Relaxed crystal structures

RbBa2LaTe4 (P21/m), relaxed in r2SCAN+rVV10:
{"group": "P2_1/m", "cell": {"a": 8.438, "b": 4.856, "c": 16.601, "beta": 100.03}, "sites": [["La", "2e", 0.2471, 0.75, -0.0034], ["Rb", "2e", -0.0012, 0.75, 0.2495], ["Ba", "2e", 0.505, 0.25, 0.2557], ["Ba", "2e", 0.7556, 0.75, 0.5036], ["Te", "2e", 0.6098, 0.75, 0.1057], ["Te", "2e", 0.1266, 0.25, 0.1007], ["Te", "2e", 0.3834, 0.75, 0.3714], ["Te", "2e", 0.8651, 0.25, 0.3764]]}

KSr2LaTe4 (P21/m), relaxed in r2SCAN+rVV10:
{"group": "P2_1/m", "cell": {"a": 8.23, "b": 4.727, "c": 15.761, "beta": 100.37}, "sites": [["La", "2e", 0.2468, 0.75, -0.005], ["K", "2e", 0.0012, 0.75, 0.2557], ["Sr", "2e", 0.5063, 0.25, 0.2624], ["Sr", "2e", 0.7564, 0.75, 0.5029], ["Te", "2e", 0.6115, 0.75, 0.1158], ["Te", "2e", 0.1315, 0.25, 0.1099], ["Te", "2e", 0.3834, 0.75, 0.3749], ["Te", "2e", 0.8668, 0.25, 0.3787]]}
